Orthorhombic Ag2CdSiTe4 from first principles

Ag2CdSiTe4 was modelled from Ag2CdSiTe4 (I-42m; itself a constructed crystal) by rearranging the Si and Ag atoms into a pattern of space group Aem2.

Method
The geometry is from r2SCAN (VASP, 450 eV cutoff) under symmetry constraints. Values from PBEsol (VASP) and the machine-learned potential PET-OMat-S follow a separate relaxation.

Computing times, on virtual CPUs of a shared Intel Xeon server
Method | k-points | One run
r2SCAN (VASP) | 5×5×4 | not given
r2SCAN (GPAW) | 5×5×4 | 35 min on 8 CPUs
PBEsol (VASP) | 5×5×4 | not given
PBE0 (VASP) | 3×3×2 | not given
HSE06 (VASP) | 3×3×2 | not given
PET-OMat-S | n/a | under 1 s on 1 CPU
One run is the wall time to compute the 16-atom cell from scratch, at fixed geometry with those k-points, plus any analysis of its bands, orbitals and charges, which differs between methods.

Structure
The crystal is orthorhombic, Aem2 (No. 39), with a = 8.911 Å, b = 8.978 Å, c = 12.740 Å. Its sites are Ag 4c (0.233, 1/4, 0.2495), 4b (1/2, 0, 0.4882); Si 4a (0, 0, 0.0114); Cd 4c (0.250, 1/4, 0.7501); Te 4c (0.001, 1/4, 0.3987), 4c (0.490, 1/4, 0.3656), 8d (0.238, 0.005, 0.1183). Cd has 4 Te at 2.75 to 2.93 Å; Si has 4 Te at 2.52 to 2.66 Å; Ag has 4 Te at 2.73 to 2.86 Å.

Stability
At 0 K, PET-OMat-S finds no imaginary vibration at the zone centre. In r2SCAN another ordering, of space group C2, lies 81 meV/atom lower.

Properties
Formation energy (eV/atom): r2SCAN gives −0.147, PBEsol gives −0.055, PET-OMat-S gives −0.127
Volume per atom (Å³): r2SCAN gives 31.85, PBEsol gives 30.74, PET-OMat-S gives 32.81
Bulk modulus (GPa): PET-OMat-S gives 35

It has no band gap in r2SCAN.